Relaxed point defects in YSb3Se6 (P21/m)

Each is one defect in a periodic cell, named by the atoms that it adds and removes. Nearby atoms may have rearranged, and its site needn't be the most stable one. Unless it was free, the lattice is the bulk crystal's, which may come from another functional.

One interstitial S atom (SSb18Se36Y6, charge -2), relaxed in r2SCAN+rVV10:
61
Lattice="11.8328 0 0.3566 0 11.8979 0 -2.7823 0 11.7378" pbc="T T T"
Y 2.14 0.989 0.397
Y 2.157 4.96 0.41
Y 2.146 8.93 0.392
Se 4.39 2.961 0.716
Se 4.392 6.946 0.714
Se 4.417 10.9 0.693
Se 11.114 0.99 1.64
Se 11.122 8.917 1.639
Se 11.149 4.956 1.651
Sb 6.557 0.988 2.1
Sb 6.604 4.961 2.126
Sb 6.547 8.937 2.096
Se 2.01 2.977 2.634
Se 2.013 6.943 2.632
Se 1.911 10.91 2.628
Se 8.297 2.997 2.679
Se 8.293 6.931 2.677
Se 8.263 10.908 2.658
Sb -0.428 6.959 3.548
Sb -0.428 2.947 3.558
Sb -0.49 10.902 3.652
S 4.949 10.901 3.963
Sb 3.066 0.957 4.903
Sb 3.068 8.931 4.935
Se 5.99 1.557 5.245
Sb 2.924 4.946 5.173
Se 6.005 8.375 5.275
Se 0.243 0.979 5.377
Se 0.202 4.952 5.385
Se 0.248 8.924 5.375
Se 6.043 4.969 5.5
Sb 5.953 10.912 6.271
Se 8.931 10.91 6.633
Se 8.832 3.012 6.832
Se 8.834 6.905 6.838
Se 3.007 10.903 6.784
Se 2.97 2.955 6.879
Se 2.978 6.937 6.887
Sb 6.124 3.069 7.303
Sb 6.131 6.854 7.327
Sb 9.527 0.944 8.488
Sb 9.537 8.989 8.488
Sb 9.664 4.963 8.654
Se 0.91 0.982 9.427
Se 0.911 8.932 9.422
Se 7.126 0.935 9.482
Se 0.904 4.96 9.466
Se 7.135 8.973 9.482
Se 7.253 4.953 9.623
Sb 2.595 2.965 10.03
Sb 2.598 6.95 10.034
Sb 2.618 10.904 10.022
Se -1.937 2.959 10.499
Se -1.939 6.954 10.5
Se -1.957 10.906 10.496
Se 4.768 1.002 11.401
Se 4.77 4.963 11.439
Se 4.768 8.921 11.401
Y 7.024 2.939 11.737
Y 7.027 6.96 11.739
Y 7.009 10.9 11.71

One interstitial S atom (SSb18Se36Y6), loosely relaxed in r2SCAN+rVV10:
61
Lattice="11.8328 0 0.3566 0 11.8979 0 -2.7823 0 11.7378" pbc="T T T"
Y 2.121 1.017 0.398
Y 2.111 4.978 0.413
Y 2.111 8.935 0.396
Se 4.33 2.985 0.703
Se 4.325 6.945 0.688
Se 4.352 10.901 0.695
Se 11.095 1.003 1.582
Se 11.077 4.984 1.598
Se 11.057 8.931 1.613
Sb 6.431 8.953 1.784
Sb 6.517 0.99 2.116
Sb 6.511 4.966 2.127
Se 1.948 2.982 2.626
Se 1.897 6.972 2.65
Se 1.904 10.881 2.649
Se 8.181 10.872 2.566
Se 8.201 2.98 2.728
Se 8.134 6.986 2.662
Sb -0.615 6.898 3.435
Sb -0.592 10.926 3.471
Sb -0.483 2.948 3.553
S 4.979 9.73 4.038
Sb 2.825 4.972 5.046
Sb 2.474 8.94 5.014
Sb 2.907 0.952 5.08
Se 6.056 4.988 5.338
Se -0.222 8.927 5.337
Se 0.181 0.974 5.353
Se 6.05 1.004 5.38
Se 0.141 4.96 5.353
Se 6.575 9.016 5.396
Se 2.986 2.973 6.826
Se 8.888 3.02 6.776
Se 3 6.956 6.793
Se 8.845 6.975 6.782
Se 2.967 10.879 6.842
Se 8.911 11.013 6.842
Sb 6.193 3.002 7.098
Sb 6.21 6.885 7.199
Sb 6.285 11.002 7.28
Sb 9.609 1.097 8.629
Sb 9.569 4.983 8.648
Sb 9.686 8.967 8.6
Se 0.827 1.024 9.438
Se 0.81 4.963 9.426
Se 0.884 8.937 9.407
Se 7.238 8.956 9.447
Se 7.138 1.043 9.501
Se 7.094 4.987 9.496
Sb 2.517 2.995 10.022
Sb 2.538 6.933 9.988
Sb 2.553 10.932 9.991
Se -2.076 3.034 10.508
Se -2.042 6.97 10.487
Se -2.007 10.927 10.483
Se 4.759 8.957 11.071
Se 4.694 1.026 11.423
Se 4.691 4.978 11.441
Y 6.905 6.977 11.699
Y 6.936 10.917 11.676
Y 6.897 2.997 11.763

One interstitial S atom (SSb18Se36Y6, charge +2), loosely relaxed in r2SCAN+rVV10:
61
Lattice="11.8328 0 0.3566 0 11.8979 0 -2.7823 0 11.7378" pbc="T T T"
Y 2.083 0.96 0.382
Y 2.099 4.923 0.403
Y 2.109 8.892 0.4
Se 4.37 2.883 0.693
Se 4.33 6.901 0.683
Se 4.372 10.924 0.701
Se 11.055 0.954 1.617
Se 11.059 4.909 1.624
Se 11.071 8.903 1.631
Sb 6.522 0.955 1.76
Sb 6.473 4.932 2.044
Sb 6.477 8.875 2.049
Se 8.124 2.889 2.604
Se 1.933 6.907 2.628
Se 8.131 10.923 2.593
Se 1.912 2.884 2.678
Se 8.17 6.903 2.683
Se 1.906 10.928 2.672
Sb -0.584 2.98 3.476
Sb -0.596 10.82 3.454
Sb -0.498 6.902 3.579
S 4.895 0.915 3.86
Sb 2.878 4.922 4.997
Sb 2.868 8.906 5.004
Sb 2.458 0.953 5.088
Se 6.51 0.964 5.332
Se 6.093 4.937 5.292
Se 6.085 8.896 5.295
Se -0.132 0.954 5.428
Se 0.194 4.904 5.358
Se 0.186 8.903 5.355
Se 3.092 2.902 6.764
Se 8.904 2.97 6.779
Se 3.018 6.906 6.787
Se 8.907 6.914 6.752
Se 8.91 10.845 6.78
Se 3.079 10.9 6.786
Sb 6.196 6.917 7.045
Sb 6.265 3.086 7.173
Sb 6.273 10.748 7.179
Sb 9.638 0.968 8.624
Sb 9.591 4.979 8.599
Sb 9.6 8.861 8.604
Se 0.82 0.967 9.378
Se 0.812 4.928 9.429
Se 7.115 4.924 9.447
Se 0.814 8.886 9.433
Se 7.121 8.887 9.447
Se 7.152 0.95 9.457
Sb 2.503 2.955 9.966
Sb 2.537 6.903 10.005
Sb 2.49 10.867 9.963
Se -2.026 2.945 10.471
Se -2.091 6.911 10.514
Se -2.024 10.869 10.472
Se 4.8 0.968 11.136
Se 4.687 4.93 11.379
Se 4.689 8.895 11.379
Y 6.955 2.939 11.686
Y 6.957 10.868 11.684
Y 6.872 6.902 11.751

One interstitial S atom (SSb18Se36Y6, charge -1, atomic moments summing to 0.5 μB), relaxed in r2SCAN+rVV10:
61
Lattice="11.8328 0 0.3566 0 11.8979 0 -2.7823 0 11.7378" pbc="T T T"
Y 2.184 0.96 0.409
Y 2.191 4.935 0.414
Y 2.19 8.892 0.411
Se 4.422 2.938 0.735
Se 4.427 6.905 0.74
Se 4.423 10.867 0.734
Se 11.163 0.958 1.623
Se 11.181 4.938 1.616
Se 11.179 8.868 1.601
Sb 6.647 0.951 1.904
Sb 6.609 4.922 2.139
Sb 6.601 8.905 2.129
Se 8.343 2.935 2.572
Se 8.345 10.88 2.57
Se 1.994 2.93 2.669
Se 2.033 6.914 2.66
Se 8.292 6.914 2.715
Se 1.993 10.884 2.654
Sb -0.494 2.962 3.467
Sb -0.425 6.909 3.532
Sb -0.486 10.836 3.481
Se 5.515 2.07 4.557
S 5.579 11.711 4.574
Sb 2.668 0.978 5.076
Sb 2.896 4.903 5.11
Sb 2.924 8.915 5.105
Se 0.012 0.948 5.349
Se 0.172 4.922 5.356
Se 6.022 4.989 5.409
Se 6.03 8.79 5.386
Se 0.194 8.898 5.363
Se 8.814 2.893 6.737
Se 8.84 10.928 6.711
Se 8.841 6.91 6.793
Se 2.839 2.945 6.909
Se 2.953 6.91 6.863
Se 2.93 10.88 6.909
Sb 6.129 11.095 6.964
Sb 6.147 2.71 7.078
Sb 6.15 6.903 7.2
Sb 9.656 0.96 8.526
Sb 9.572 4.928 8.594
Sb 9.555 8.92 8.561
Se 0.921 0.961 9.463
Se 0.89 4.948 9.475
Se 7.151 4.901 9.514
Se 0.891 8.874 9.47
Se 7.14 8.917 9.505
Se 7.291 0.952 9.561
Sb 2.597 2.963 10.039
Sb 2.592 10.854 10.024
Sb 2.611 6.908 10.058
Se -1.911 2.956 10.497
Se -1.968 6.908 10.459
Se -1.918 10.866 10.496
Se 4.827 0.97 11.225
Se 4.767 4.938 11.441
Se 4.764 8.884 11.435
Y 7.049 2.937 11.69
Y 6.997 6.902 11.716
Y 7.045 10.863 11.689

One interstitial S atom (SSb18Se36Y6, charge +1, atomic moments summing to 0.7 μB), loosely relaxed in r2SCAN+rVV10:
61
Lattice="11.8328 0 0.3566 0 11.8979 0 -2.7823 0 11.7378" pbc="T T T"
Y 2.098 0.96 0.382
Y 2.109 4.924 0.397
Y 2.112 8.894 0.397
Se 4.352 2.911 0.687
Se 4.332 6.902 0.681
Se 4.352 10.895 0.691
Se 11.06 0.955 1.607
Se 11.076 4.914 1.6
Se 11.082 8.895 1.602
Sb 6.496 0.958 1.744
Sb 6.484 4.929 2.066
Sb 6.485 8.886 2.066
Se 8.134 2.895 2.6
Se 1.94 6.907 2.622
Se 8.137 10.919 2.591
Se 1.901 2.9 2.659
Se 8.18 6.906 2.689
Se 1.898 10.915 2.655
Sb -0.605 10.818 3.438
Sb -0.6 2.974 3.451
Sb -0.491 6.9 3.56
S 4.931 0.898 3.94
Sb 2.867 4.911 5.012
Sb 2.866 8.913 5.018
Sb 2.431 0.955 5.072
Se 0.178 4.903 5.349
Se 6.083 4.923 5.306
Se 0.176 8.9 5.347
Se 6.078 8.909 5.308
Se -0.21 0.949 5.372
Se 6.582 0.961 5.374
Se 3.047 2.916 6.782
Se 8.9 2.986 6.791
Se 3.007 6.907 6.791
Se 8.899 6.914 6.757
Se 8.907 10.837 6.795
Se 3.04 10.893 6.799
Sb 6.193 6.916 7.048
Sb 6.262 3.059 7.194
Sb 6.272 10.771 7.201
Sb 9.67 0.973 8.606
Sb 9.59 4.982 8.615
Sb 9.598 8.857 8.618
Se 0.851 0.963 9.382
Se 7.204 0.953 9.441
Se 0.816 4.939 9.417
Se 0.818 8.878 9.423
Se 7.116 4.936 9.467
Se 7.122 8.875 9.467
Sb 2.517 2.961 9.971
Sb 2.533 6.904 10.002
Sb 2.511 10.858 9.97
Se -2.022 2.942 10.471
Se -2.079 6.909 10.511
Se -2.021 10.874 10.473
Se 4.792 0.968 11.078
Se 4.688 4.932 11.393
Se 4.689 8.893 11.391
Y 6.943 2.935 11.675
Y 6.885 6.904 11.748
Y 6.944 10.875 11.675

One interstitial S atom (SSb18Se36Y6, charge +2), relaxed in HSE06:
61
Lattice="11.8328 0 0.3566 0 11.8979 0 -2.7823 0 11.7378" pbc="T T T"
Y 2.088 0.958 0.385
Y 2.096 4.922 0.398
Y 2.107 8.897 0.395
Se 4.381 2.885 0.698
Se 4.331 6.902 0.689
Se 4.386 10.919 0.707
Se 11.08 0.952 1.617
Se 11.082 4.895 1.612
Se 11.092 8.915 1.618
Sb 6.567 0.963 1.796
Sb 6.511 4.939 2.023
Sb 6.513 8.871 2.027
Se 8.142 2.903 2.606
Se 1.934 6.907 2.604
Se 8.138 10.915 2.604
Se 1.921 2.886 2.658
Se 8.188 6.904 2.659
Se 1.916 10.926 2.658
Sb -0.545 2.976 3.422
Sb -0.555 10.817 3.407
Sb -0.472 6.898 3.531
S 4.886 0.949 3.828
Sb 2.845 4.924 5.002
Sb 2.838 8.889 5.006
Sb 2.483 0.949 5.097
Se 6.436 0.962 5.326
Se 0.196 4.914 5.287
Se 6.099 4.95 5.32
Se 0.191 8.887 5.284
Se 6.095 8.875 5.322
Se -0.076 0.955 5.372
Se 3.055 2.909 6.735
Se 3.045 10.887 6.747
Se 8.888 2.963 6.817
Se 2.996 6.902 6.759
Se 8.881 6.917 6.817
Se 8.894 10.863 6.812
Sb 6.214 6.913 7.052
Sb 6.286 3.106 7.156
Sb 6.294 10.719 7.156
Sb 9.562 4.978 8.635
Sb 9.567 8.875 8.636
Sb 9.593 0.975 8.657
Se 0.817 0.961 9.414
Se 7.138 0.952 9.473
Se 0.807 4.924 9.465
Se 7.112 4.91 9.454
Se 0.811 8.885 9.469
Se 7.114 8.905 9.453
Sb 2.47 2.947 9.999
Sb 2.502 6.9 10.031
Sb 2.464 10.867 10.001
Se -2.035 2.937 10.476
Se -2.113 6.912 10.504
Se -2.033 10.875 10.476
Se 4.783 0.967 11.183
Se 4.701 4.932 11.383
Se 4.704 8.892 11.386
Y 6.961 2.925 11.689
Y 6.878 6.901 11.749
Y 6.963 10.882 11.689

One interstitial S atom (SSb18Se36Y6, charge +1, atomic moments summing to 0.7 μB), loosely relaxed in HSE06:
61
Lattice="11.8328 0 0.3566 0 11.8979 0 -2.7823 0 11.7378" pbc="T T T"
Y 2.098 0.959 0.384
Y 2.104 4.922 0.393
Y 2.108 8.898 0.393
Se 4.354 2.913 0.688
Se 4.33 6.902 0.682
Se 4.356 10.889 0.691
Se 11.076 0.954 1.605
Se 11.085 4.903 1.586
Se 11.091 8.906 1.587
Sb 6.533 0.961 1.764
Sb 6.527 4.934 2.038
Sb 6.527 8.884 2.04
Se 1.908 2.901 2.636
Se 8.15 2.904 2.586
Se 1.942 6.907 2.596
Se 1.904 10.913 2.633
Se 8.151 10.912 2.583
Se 8.196 6.907 2.664
Sb -0.563 2.964 3.404
Sb -0.567 10.82 3.395
Sb -0.464 6.896 3.507
S 4.952 0.922 3.966
Sb 2.832 4.911 5.022
Sb 2.832 8.905 5.027
Sb 2.441 0.953 5.076
Se -0.179 0.95 5.325
Se 0.18 4.914 5.278
Se 6.091 4.936 5.335
Se 0.179 8.887 5.277
Se 6.089 8.894 5.335
Se 6.561 0.963 5.393
Se 3.014 2.918 6.754
Se 8.893 2.981 6.835
Se 2.987 6.905 6.765
Se 8.88 6.916 6.82
Se 8.901 10.846 6.837
Se 3.004 10.886 6.767
Sb 6.214 6.916 7.052
Sb 6.29 3.079 7.179
Sb 6.3 10.751 7.182
Sb 9.637 0.979 8.646
Sb 9.563 4.981 8.652
Sb 9.568 8.866 8.655
Se 0.845 0.96 9.414
Se 0.809 4.934 9.448
Se 7.194 0.954 9.457
Se 7.117 4.925 9.478
Se 0.811 8.88 9.451
Se 7.121 8.889 9.479
Sb 2.482 2.955 10.002
Sb 2.493 6.903 10.025
Sb 2.479 10.856 10.001
Se -2.035 2.934 10.472
Se -2.098 6.91 10.508
Se -2.034 10.881 10.472
Se 4.783 0.967 11.116
Se 4.698 4.933 11.388
Se 4.699 8.89 11.389
Y 6.945 2.924 11.677
Y 6.887 6.902 11.747
Y 6.945 10.885 11.677

One interstitial S atom (SSb18Se36Y6), loosely relaxed in HSE06:
61
Lattice="11.8328 0 0.3566 0 11.8979 0 -2.7823 0 11.7378" pbc="T T T"
Y 2.11 1.018 0.398
Y 2.105 4.982 0.407
Y 2.107 8.936 0.396
Se 4.324 2.985 0.699
Se 4.326 6.946 0.688
Se 4.349 10.901 0.702
Se 11.098 1.002 1.571
Se 11.087 4.99 1.584
Se 11.071 8.93 1.61
Sb 6.466 8.96 1.781
Sb 6.557 0.992 2.081
Sb 6.55 4.971 2.093
Se 1.947 2.984 2.601
Se 1.897 6.976 2.626
Se 8.143 6.99 2.631
Se 1.91 10.88 2.631
Se 8.181 10.87 2.566
Se 8.21 2.982 2.698
Sb -0.579 6.9 3.393
Sb -0.557 10.91 3.435
Sb -0.458 2.943 3.501
S 5.008 9.67 4.087
Sb 2.478 8.952 5.024
Sb 2.87 0.954 5.089
Sb 2.8 4.972 5.051
Se 0.187 0.983 5.282
Se 0.152 4.951 5.284
Se -0.214 8.926 5.288
Se 6.059 1.008 5.399
Se 6.076 4.976 5.363
Se 6.596 9.03 5.421
Se 2.968 2.975 6.796
Se 8.871 3.017 6.839
Se 2.98 6.958 6.762
Se 8.848 6.982 6.835
Se 2.923 10.891 6.823
Se 8.917 11.013 6.888
Sb 6.21 2.997 7.092
Sb 6.242 6.876 7.177
Sb 6.321 11.021 7.26
Sb 9.66 8.972 8.646
Sb 9.576 1.097 8.673
Sb 9.542 4.987 8.686
Se 0.874 8.935 9.434
Se 0.818 1.016 9.466
Se 7.139 1.037 9.52
Se 0.807 4.965 9.45
Se 7.096 4.995 9.507
Se 7.229 8.96 9.468
Sb 2.479 2.99 10.04
Sb 2.501 6.933 10.018
Sb 2.51 10.927 10.026
Se -2.093 3.04 10.508
Se -2.055 6.977 10.484
Se -2.022 10.922 10.488
Se 4.759 8.954 11.106
Se 4.695 1.029 11.409
Se 4.694 4.975 11.43
Y 6.907 6.979 11.702
Y 6.933 10.914 11.687
Y 6.899 2.999 11.764

One interstitial S atom (SSb18Se36Y6, charge -1, atomic moments summing to 0.5 μB), relaxed in HSE06:
61
Lattice="11.8328 0 0.3566 0 11.8979 0 -2.7823 0 11.7378" pbc="T T T"
Y 2.177 0.961 0.405
Y 2.187 4.93 0.412
Y 2.187 8.896 0.406
Se 4.42 2.932 0.735
Se 4.425 6.905 0.739
Se 4.423 10.868 0.731
Se 11.17 0.959 1.625
Se 11.188 4.938 1.607
Se 11.19 8.868 1.589
Sb 6.688 0.951 1.899
Sb 6.651 4.918 2.111
Sb 6.646 8.909 2.104
Se 8.353 2.93 2.557
Se 2.033 6.914 2.633
Se 2.001 10.886 2.636
Se 8.357 10.884 2.562
Se 1.998 2.928 2.651
Se 8.304 6.913 2.685
Sb -0.461 2.968 3.42
Sb -0.448 10.826 3.433
Sb -0.393 6.909 3.488
Se 5.568 2.058 4.589
S 5.627 11.728 4.612
Sb 2.648 0.973 5.1
Sb 2.872 4.901 5.123
Sb 2.897 8.916 5.116
Se 0.021 0.945 5.29
Se 0.186 4.932 5.289
Se 0.204 8.891 5.297
Se 6.021 4.984 5.432
Se 6.025 8.804 5.414
Se 8.805 2.891 6.799
Se 2.928 6.911 6.843
Se 8.824 6.91 6.849
Se 8.821 10.93 6.776
Se 2.802 2.941 6.885
Se 2.888 10.878 6.884
Sb 6.147 11.105 6.957
Sb 6.173 2.704 7.061
Sb 6.157 6.902 7.169
Sb 9.623 0.962 8.554
Sb 9.545 4.944 8.641
Sb 9.527 8.914 8.599
Se 0.911 0.96 9.481
Se 0.887 4.945 9.495
Se 7.152 4.902 9.539
Se 0.883 8.876 9.489
Se 7.142 8.918 9.527
Se 7.283 0.952 9.585
Sb 2.557 2.956 10.064
Sb 2.574 6.909 10.079
Sb 2.553 10.855 10.052
Se -1.918 2.954 10.497
Se -1.982 6.907 10.456
Se -1.925 10.867 10.496
Se 4.825 0.967 11.24
Se 4.765 4.942 11.433
Se 4.765 8.882 11.429
Y 7.055 2.937 11.692
Y 6.998 6.901 11.714
Y 7.051 10.863 11.692

One interstitial S atom (SSb18Se36Y6, charge -2), relaxed in HSE06:
61
Lattice="11.8328 0 0.3566 0 11.8979 0 -2.7823 0 11.7378" pbc="T T T"
Y 2.135 0.994 0.393
Y 2.15 4.961 0.402
Y 2.141 8.928 0.39
Se 4.39 2.963 0.714
Se 4.392 6.945 0.713
Se 4.412 10.9 0.709
Se 11.134 0.988 1.637
Se 11.161 4.955 1.648
Se 11.139 8.92 1.635
Sb 6.59 0.983 2.079
Sb 6.652 4.963 2.096
Sb 6.583 8.947 2.075
Se 2.015 2.974 2.614
Se 2.02 6.945 2.612
Se 1.934 10.91 2.623
Se 8.274 10.91 2.636
Se 8.298 2.983 2.663
Se 8.294 6.946 2.66
Sb -0.396 2.936 3.509
Sb -0.394 6.962 3.499
Sb -0.446 10.901 3.616
S 4.968 10.904 3.99
Sb 3.071 0.953 4.93
Sb 3.064 8.939 4.958
Sb 2.898 4.947 5.179
Se 0.274 0.975 5.315
Se 5.986 1.536 5.268
Se 0.219 4.951 5.31
Se 5.988 8.384 5.287
Se 0.274 8.927 5.315
Se 6.056 4.964 5.511
Sb 5.92 10.907 6.26
Se 8.892 10.911 6.684
Se 2.981 10.906 6.768
Se 2.942 2.958 6.855
Se 8.808 3.021 6.887
Se 2.948 6.937 6.86
Se 8.811 6.903 6.888
Sb 6.14 3.073 7.279
Sb 6.147 6.844 7.296
Sb 9.493 0.946 8.509
Sb 9.5 8.992 8.508
Sb 9.636 4.969 8.701
Se 0.899 8.932 9.449
Se 7.134 0.948 9.515
Se 0.897 0.981 9.451
Se 0.904 4.958 9.48
Se 7.141 8.96 9.514
Se 7.253 4.953 9.649
Sb 2.559 2.96 10.055
Sb 2.562 6.95 10.058
Sb 2.568 10.903 10.055
Se -1.943 2.961 10.497
Se -1.944 6.955 10.5
Se -1.959 10.907 10.496
Se 4.772 0.998 11.411
Se 4.774 4.963 11.431
Se 4.774 8.926 11.41
Y 7.037 2.938 11.747
Y 7.038 6.96 11.748
Y 7.024 10.901 11.716
